Relaxed structures: F-43m AlP(110) on P21/m HfSe3(001)

1 cell of AlP(110) on 1 of HfSe3(001), with [1-10] along [010]; the film is strained by −1.6% and −3.6% in the plane and +1.5% along its normal. The learned potential PET-MAD placed the film on the substrate, for up to three pairs of terminations. DFT then relaxed up to 6 Å on each side of the interface, with the rest of the substrate held and the rest of the film rigid, and the same atoms of each slab alone.

The interface (10 Al, 6 Hf, 10 P and 18 Se atoms), relaxed in r2SCAN+rVV10:
44
Lattice="3.723 0 0 0 5.3766 0 0 0 60.48" pbc="T T F"
Se 0.925 2.143 7.526
Se 0.932 5.163 7.504
Hf 2.79 0.96 9.126
Se 2.792 3.65 10.116
Se 0.93 0.956 11.096
Hf 0.931 3.645 12.083
Se 2.792 2.452 13.68
Se 2.792 4.816 13.713
Se 0.931 1.014 16.923
Se 0.931 3.378 16.955
Hf 2.792 2.184 18.553
Se 2.792 4.875 19.532
Se 0.931 2.185 20.519
Hf 0.931 4.876 21.498
Se 2.792 0.67 23.128
Se 2.792 3.683 23.096
Se 0.931 2.244 26.338
Se 0.931 4.609 26.37
Hf 2.792 3.415 27.968
Se 2.792 0.723 28.947
Se 0.93 3.429 29.935
Hf 0.931 0.735 30.922
Se 2.793 2.016 32.357
Se 2.791 5.06 32.723
P 0.93 2.876 35.206
Al 2.792 4.109 35.686
P 2.792 0.359 37.337
Al 0.93 1.761 37.265
P 0.93 3.023 39.273
Al 2.792 4.421 39.304
P 2.792 0.358 41.251
Al 0.929 1.745 41.251
P 0.931 3.046 43.212
Al 2.79 4.434 43.212
P 2.792 0.358 45.172
Al 0.929 1.745 45.172
P 0.931 3.046 47.132
Al 2.79 4.434 47.132
P 2.793 0.33 49.113
Al 0.932 1.723 49.061
P 0.934 3.044 51.016
Al 2.795 4.434 51.135
Al 0.93 1.328 52.565
P 2.793 0.188 53.208

The strained slab of F-43m AlP(110) alone (10 Al and 10 P atoms), relaxed in r2SCAN+rVV10:
20
Lattice="3.723 0 0 0 5.3766 0 0 0 32" pbc="T T F"
P 0.93 2.934 6.955
Al 2.791 4.09 7.594
Al 0.93 1.818 9.035
P 2.792 0.418 9.16
P 0.93 3.072 11.07
Al 2.792 4.476 11.121
P 2.792 0.414 13.062
Al 0.929 1.801 13.061
P 0.931 3.102 15.022
Al 2.791 4.49 15.022
P 2.792 0.414 16.982
Al 0.929 1.801 16.982
P 0.931 3.102 18.942
Al 2.791 4.49 18.942
P 2.794 0.385 20.923
Al 0.932 1.779 20.871
P 0.934 3.1 22.826
Al 2.796 4.49 22.945
Al 0.931 1.383 24.375
P 2.793 0.244 25.018
